Relaxed structures from a DFT study of interstitial F in amorphous In-Zn oxide (In:Zn = 1:1)

They can include metastable forms and reference structures, such as a clean host or a free molecule. Learned potentials proposed many of the starting structures, and made any amorphous part.

A periodic cell (FIn36O90Zn36, charge -1), relaxed in r2SCAN:
163
Lattice="12.7562 0 0 0 12.7562 0 0 0 12.7562" pbc="T T T"
O 0.465 7.146 0.163
In 8.981 0.965 0.301
In 8.358 5.984 0.295
In 4.713 7.601 0.281
O 10.967 12.346 0.289
O 6.84 1.639 0.562
O 2.035 3.772 0.588
O 3.895 11.115 0.703
Zn 4.025 4.273 0.942
O 6.911 7.404 0.871
In 5.44 12.731 0.942
O 3.505 1.079 0.975
In 11.113 10.354 1.045
In 10.831 4.187 1.099
O 0.624 10.546 1.113
O 10.432 2.164 1.232
O 3.591 6.088 1.214
O 10.371 6.263 1.163
O 9.192 9.519 1.236
O 6.614 10.907 1.205
In 2.056 12.284 1.18
Zn 11.817 0.776 1.576
O 7.625 4.692 1.738
Zn 6.731 3.024 1.896
O 0.787 1.372 2.085
O 8.696 0.266 2.186
Zn 4.985 10.191 2.207
In 0.048 6.811 2.289
O 4.819 8.265 2.297
O 4.865 3.351 2.439
O 12.596 4.695 2.398
O 11.77 8.611 2.395
In 1.498 3.398 2.555
In 8.252 11.067 2.588
Zn 3.891 1.711 2.794
O 1.73 7.94 2.885
O 5.056 0.218 3.115
In 6.699 7.432 3.06
In 0.898 9.804 3.089
In 3.428 6.847 3.206
O 10.346 10.686 3.185
O 10.205 3.784 3.313
In 9.79 8.605 3.255
O 1.963 11.71 3.334
In 9.682 1.678 3.413
Zn 8.56 4.859 3.387
O 8.733 6.819 3.46
O 7.647 9.275 3.513
O 11.439 0.426 3.628
O 7.545 2.333 3.593
O 2.56 4.812 3.906
O 5.271 6.056 3.984
Zn 6.657 0.596 4.057
O 2.459 2.026 4.056
Zn 4.627 4.227 4.122
O 4.852 10.335 4.112
In 0.721 0.755 4.155
Zn 3.747 11.824 4.37
In 11.753 4.546 4.465
O 12.632 6.46 4.529
O 7.693 11.814 4.555
Zn 11.23 11.448 4.701
O 12.704 9.766 4.935
O 0.089 2.798 5.044
In 6.582 9.973 5.249
O 8.246 4.884 5.307
Zn 8.821 6.774 5.491
Zn 11.931 8.022 5.546
O 10.042 8.367 5.482
O 9.477 1.639 5.591
In 7.664 2.938 5.596
O 3.262 7.491 5.633
O 6.774 7.792 5.557
In 2.274 3.421 5.721
O 4.458 3.316 5.801
Zn 1.555 6.625 5.786
Zn 5.074 6.671 5.838
O 0.472 12.389 5.943
O 6.693 1.097 6.075
O 3.638 12.673 6.132
Zn 4.773 1.495 6.311
Zn 11.243 2.307 6.255
Zn 1.048 10.441 6.324
In 8.532 12.51 6.414
O 10.968 4.309 6.467
O 10.458 11.485 6.493
O 1.611 5.034 6.89
O 8.008 10.452 6.874
Zn 1.941 0.356 7.007
Zn 9.76 9.622 7.021
O 5.295 10.015 6.985
Zn 3.761 8.749 7.102
O 12.651 7.142 7.177
Zn 7.235 7.198 7.333
Zn 12.383 5.202 7.441
O 2.6 10.321 7.399
O 2.058 2.253 7.498
Zn 9.247 4.489 7.525
O 7.442 3.425 7.589
O 9.022 6.418 7.583
O 5.58 6.248 7.656
O 11.467 1.372 7.898
O 12.699 10.068 7.996
In 4.327 11.614 8.033
In 11.902 12.011 7.971
O 4.92 0.986 8.303
Zn 6.825 9.996 8.286
Zn 6.807 1.663 8.403
O 8.276 0.365 8.501
In 5.994 4.496 8.643
Zn 2.035 4.71 8.78
O 1.034 12.723 8.754
Zn 3.58 2.196 8.926
In 12.095 8.181 8.879
O 10.168 9.021 8.919
O 0.073 4.142 9.029
O 3.953 4.116 9.014
O 4.024 8.224 9.003
O 7.376 8.312 8.956
In 0.463 2.056 9.081
Zn 1.627 10.237 9.154
O 9.658 3.523 9.259
In 9.99 1.327 9.497
O 5.887 11.104 9.488
In 9.068 7.157 9.598
In 5.789 7.436 9.894
O 3.192 11.314 9.925
O 10.97 12.078 9.912
O 6.56 2.858 10.038
O 7.282 5.7 9.967
O 11.113 6.515 10.057
O 1.019 8.479 10.077
O 2.273 1.99 10.331
In 2.784 7.427 10.425
In 7.385 12.203 10.43
In 11.234 4.203 10.481
Zn 10.28 10.325 10.517
Zn 2.031 12.725 10.525
Zn 8.134 3.887 10.569
O 2.088 5.472 10.627
O 11.714 1.974 10.656
Zn 3.896 4.596 10.93
F 0.686 10.926 10.954
O 8.617 1.038 11.087
O 4.609 6.402 11.24
O 8.503 10.651 11.226
In 4.523 10.644 11.389
Zn 12.086 0.107 11.471
Zn 5.842 2.021 11.63
O 5.791 8.952 11.616
O 5.608 12.695 11.574
O 8.975 7.548 11.68
O 11.465 9.262 11.929
O 9.329 4.383 11.989
O 3.034 8.811 12.027
O 4.411 3.233 12.101
In 11.159 7.114 12.146
O 1.18 0.404 12.217
O 12.074 4.769 12.239
In 0.926 9.173 12.21
Zn 2.525 2.139 12.307
Zn 1.179 5.266 12.383
In 7.708 9.226 12.564

A periodic cell (FIn36O90Zn36, charge -1), relaxed in HSE06:
163
Lattice="12.7562 0 0 0 12.7562 0 0 0 12.7562" pbc="T T T"
O 0.436 7.13 0.171
In 8.963 0.986 0.318
In 8.358 5.977 0.298
In 4.695 7.618 0.271
O 10.978 12.329 0.306
O 6.839 1.649 0.575
O 2.033 3.774 0.602
O 3.908 11.119 0.683
O 6.912 7.405 0.846
Zn 4.018 4.269 0.947
In 5.442 12.739 0.947
O 3.505 1.061 0.977
In 10.837 4.184 1.086
O 10.362 6.242 1.138
In 11.111 10.343 1.056
O 0.625 10.516 1.12
O 10.421 2.173 1.225
O 3.615 6.095 1.215
O 9.184 9.532 1.24
O 6.625 10.938 1.223
In 2.067 12.262 1.17
Zn 11.803 0.778 1.587
O 7.623 4.708 1.748
Zn 6.73 3.039 1.917
O 0.775 1.386 2.086
O 8.716 0.265 2.191
Zn 5.012 10.203 2.212
In 0.047 6.811 2.297
O 4.824 8.277 2.275
O 4.859 3.355 2.448
O 12.59 4.704 2.393
O 11.753 8.591 2.407
In 1.482 3.406 2.557
In 8.258 11.071 2.597
Zn 3.891 1.71 2.791
O 1.726 7.93 2.892
In 6.7 7.441 3.013
O 5.067 0.228 3.115
In 0.902 9.793 3.087
In 3.439 6.861 3.179
O 10.346 10.678 3.187
O 10.219 3.777 3.312
In 9.781 8.613 3.264
O 1.967 11.701 3.309
In 9.686 1.681 3.417
Zn 8.586 4.869 3.388
O 8.713 6.836 3.443
O 7.635 9.275 3.511
O 11.438 0.434 3.633
O 7.563 2.337 3.602
O 2.545 4.831 3.906
O 2.443 2.042 4.037
O 5.275 6.083 3.964
Zn 6.673 0.597 4.058
In 0.723 0.759 4.134
Zn 4.596 4.253 4.116
O 4.873 10.343 4.118
Zn 3.754 11.823 4.37
In 11.755 4.536 4.465
O 12.632 6.44 4.53
O 7.703 11.811 4.562
Zn 11.232 11.453 4.703
O 12.725 9.753 4.926
O 0.09 2.8 5.036
O 8.277 4.875 5.315
In 6.59 9.969 5.255
Zn 8.76 6.809 5.48
Zn 11.935 8.007 5.545
O 10.046 8.366 5.472
O 9.481 1.631 5.588
In 7.693 2.933 5.6
O 3.271 7.498 5.636
O 6.809 7.798 5.596
In 2.265 3.406 5.719
Zn 1.585 6.581 5.738
O 4.425 3.303 5.778
Zn 5.087 6.692 5.82
O 0.482 12.397 5.913
O 6.705 1.108 6.072
O 3.637 12.67 6.137
Zn 4.779 1.493 6.311
Zn 11.248 2.301 6.264
Zn 1.036 10.453 6.334
In 8.533 12.51 6.419
O 10.982 4.301 6.462
O 10.461 11.494 6.5
O 1.613 5.021 6.881
O 8.007 10.463 6.875
Zn 1.931 0.358 7.001
Zn 9.757 9.625 7.01
O 5.294 10.023 6.987
Zn 3.753 8.756 7.117
O 12.639 7.14 7.186
Zn 12.395 5.2 7.436
Zn 7.212 7.171 7.385
O 2.599 10.331 7.412
O 2.045 2.252 7.499
Zn 9.25 4.51 7.507
O 7.43 3.433 7.579
O 5.561 6.222 7.633
O 9.014 6.431 7.601
O 11.467 1.361 7.907
O 12.693 10.074 7.999
In 4.331 11.616 8.033
In 11.892 12.008 7.99
O 4.916 0.985 8.297
Zn 6.819 9.993 8.284
Zn 6.808 1.668 8.402
O 8.285 0.375 8.506
In 5.988 4.495 8.634
Zn 2.04 4.699 8.776
O 1.023 12.722 8.751
Zn 3.57 2.191 8.926
In 12.1 8.178 8.875
O 10.181 9.015 8.918
O 0.074 4.131 9.03
O 3.961 4.107 9.018
O 4.029 8.198 9.012
O 7.364 8.317 8.984
In 0.459 2.049 9.084
Zn 1.627 10.237 9.159
O 9.668 3.522 9.254
In 9.992 1.326 9.505
O 5.901 11.129 9.481
In 9.072 7.175 9.598
O 7.258 5.711 9.943
In 5.787 7.446 9.92
O 3.212 11.318 9.931
O 10.967 12.074 9.915
O 6.566 2.862 10.037
O 11.104 6.52 10.072
O 1.013 8.468 10.075
O 2.263 1.978 10.332
In 2.781 7.432 10.428
In 7.401 12.196 10.438
Zn 8.136 3.92 10.539
In 11.233 4.2 10.469
Zn 10.277 10.32 10.52
Zn 2.026 12.719 10.521
O 11.712 1.968 10.646
O 2.094 5.484 10.62
Zn 3.903 4.607 10.926
F 0.703 10.903 10.962
O 8.64 1.001 11.104
O 4.611 6.415 11.247
O 8.489 10.626 11.212
In 4.552 10.681 11.385
Zn 12.075 0.109 11.487
Zn 5.849 2.037 11.638
O 5.779 8.976 11.631
O 5.638 12.691 11.588
O 8.965 7.541 11.676
O 11.461 9.252 11.949
O 9.309 4.391 11.986
O 3.007 8.779 12.04
O 4.402 3.236 12.098
In 11.144 7.115 12.146
O 1.186 0.382 12.226
O 12.069 4.729 12.226
In 0.914 9.148 12.216
Zn 2.519 2.134 12.318
Zn 1.164 5.253 12.366
In 7.716 9.217 12.561
